Relaxed structures: Pm-3n W(110) on Pm-3m LaZn(110)

1 cell of W(110) on 2 of LaZn(110), with [001] along [1-10]; the film is strained by +4.9% and +4.9% in the plane and −3.4% along its normal. The learned potential PET-MAD placed the film on the substrate, for up to three pairs of terminations. DFT then relaxed up to 6 Å on each side of the interface, with the rest of the substrate held and the rest of the film rigid, and the same atoms of each slab alone.

The interface (La10W32Zn10), relaxed in r2SCAN+rVV10:
52
Lattice="0 5.2841 0 -7.4728 0 0 0 0 38.4" pbc="T T F"
La -3.737 5.269 6.654
La -0.001 5.269 6.654
Zn -5.6 2.626 6.785
Zn -1.864 2.626 6.785
Zn -5.599 0.005 9.163
Zn -1.863 0.005 9.163
La -7.471 2.642 9.336
La -3.735 2.642 9.336
La -3.736 0 11.889
La 0 0 11.889
Zn -5.605 2.642 11.889
Zn -1.868 2.642 11.889
Zn -5.486 0.137 14.348
Zn -2.01 0.275 14.581
La -3.862 2.76 14.569
La -7.408 2.745 14.654
La -7.124 0.029 16.875
Zn -2.088 2.021 16.855
La -3.829 5.029 17.454
Zn -5.448 2.519 17.677
W -0.444 2.884 18.553
W -1.176 0.095 19.288
W -3.316 2.439 19.351
W -5.94 1.28 20.11
W -6.001 3.951 20.091
W -3.171 0.077 20.847
W -1.325 2.688 20.934
W -0.361 0.071 21.773
W -4.117 2.695 21.777
W -5.023 0.065 22.627
W -6.913 2.705 22.634
W -2.236 1.375 23.481
W -2.235 4.028 23.481
W -6.907 0.054 24.318
W -5.016 2.699 24.32
W -4.094 0.054 25.195
W -0.36 2.697 25.195
W -1.279 0.054 26.07
W -3.174 2.696 26.072
W -5.969 1.371 26.929
W -5.979 4.008 26.931
W -3.197 0.054 27.742
W -1.246 2.705 27.771
W -0.343 0.057 28.622
W -4.12 2.697 28.613
W -5.06 0.052 29.613
W -6.874 2.7 29.65
W -2.257 1.363 30.183
W -2.253 3.992 30.203
W -7.161 5.038 30.987
W -4.709 2.643 31.091
W -3.94 0.005 31.801

The strained slab of Pm-3n W(110) alone (W32), relaxed in r2SCAN+rVV10:
32
Lattice="0 5.2841 0 -7.4728 0 0 0 0 26.88" pbc="T T F"
W -0.425 2.585 6.803
W -0.895 0.099 7.551
W -3.369 2.257 7.629
W -5.945 1.271 8.385
W -6.025 3.885 8.469
W -3.107 0.063 9.034
W -1.335 2.663 9.08
W -0.338 0.074 10.04
W -4.079 2.727 9.994
W -4.976 0.115 10.863
W -6.909 2.736 10.89
W -2.231 1.376 11.726
W -2.217 4.025 11.725
W -6.885 0.046 12.563
W -4.995 2.691 12.565
W -4.073 0.046 13.44
W -0.339 2.689 13.44
W -1.258 0.046 14.315
W -3.152 2.689 14.317
W -5.948 1.363 15.174
W -5.958 4.001 15.176
W -3.175 0.047 15.987
W -1.225 2.697 16.016
W -0.322 0.05 16.867
W -4.098 2.689 16.858
W -5.038 0.045 17.858
W -6.853 2.692 17.895
W -2.236 1.355 18.428
W -2.232 3.985 18.448
W -7.139 5.031 19.232
W -4.687 2.635 19.336
W -3.919 5.281 20.046

The interface (La10W32Zn10), relaxed in r2SCAN+rVV10:
52
Lattice="0 5.2841 0 -7.4728 0 0 0 0 38.4" pbc="T T F"
La -3.737 5.269 6.846
La -0.001 5.269 6.846
Zn -5.6 2.626 6.978
Zn -1.864 2.626 6.978
Zn -5.599 0.005 9.355
Zn -1.863 0.005 9.355
La -7.471 2.642 9.528
La -3.735 2.642 9.528
La -3.736 0 12.081
La 0 0 12.081
Zn -5.605 2.642 12.081
Zn -1.868 2.642 12.081
Zn -5.509 0.115 14.567
Zn -2.018 0.161 14.698
La -3.786 2.723 14.828
La -7.406 2.75 14.908
La -7.407 0.168 17.032
Zn -2.032 2.425 17.429
La -3.983 5.088 17.563
Zn -5.261 2.43 18.244
W -0.199 3.041 19.316
W -1.533 0.409 19.401
W -2.773 3.046 19.942
W -6.385 0.466 19.984
W -5.513 3.17 20.843
W -3.606 0.472 20.857
W -0.817 1.869 21.776
W -0.817 4.486 21.791
W -3.611 3.147 22.545
W -5.519 0.512 22.558
W -2.707 0.507 23.427
W -6.422 3.153 23.43
W -7.358 0.509 24.299
W -1.78 3.151 24.302
W -4.567 1.832 25.145
W -4.572 4.472 25.146
W -1.777 0.509 25.99
W -7.359 3.154 25.991
W -6.438 0.509 26.866
W -2.704 3.152 26.866
W -3.609 0.506 27.757
W -5.534 3.147 27.761
W -0.833 1.828 28.571
W -0.837 4.469 28.569
W -5.563 0.504 29.447
W -3.576 3.151 29.448
W -2.653 0.5 30.382
W -6.484 3.144 30.386
W -0.033 0.495 31.046
W -1.634 3.13 31.048
W -4.565 1.81 31.709
W -4.568 4.449 31.71

The strained slab of Pm-3n W(110) alone (W32), relaxed in r2SCAN+rVV10:
32
Lattice="0 5.2841 0 -7.4728 0 0 0 0 25.6" pbc="T T F"
W -1.434 0.525 6.649
W -0.375 3.167 6.65
W -6.465 0.545 7.208
W -2.816 3.187 7.208
W -3.67 0.553 8.046
W -5.61 3.195 8.046
W -0.904 1.894 9.03
W -0.905 4.536 9.03
W -5.583 0.551 9.752
W -3.698 3.193 9.752
W -2.784 0.553 10.646
W -6.498 3.195 10.646
W -7.43 0.556 11.52
W -1.852 3.198 11.522
W -4.639 1.879 12.365
W -4.644 4.519 12.366
W -1.849 0.555 13.21
W -7.43 3.2 13.212
W -6.509 0.556 14.087
W -2.775 3.199 14.086
W -3.68 0.553 14.977
W -5.606 3.194 14.981
W -0.905 1.875 15.792
W -0.909 4.516 15.79
W -5.634 0.551 16.667
W -3.647 3.197 16.668
W -2.725 0.547 17.603
W -6.556 3.191 17.606
W -0.105 0.542 18.266
W -1.706 3.177 18.269
W -4.637 1.857 18.929
W -4.64 4.495 18.93
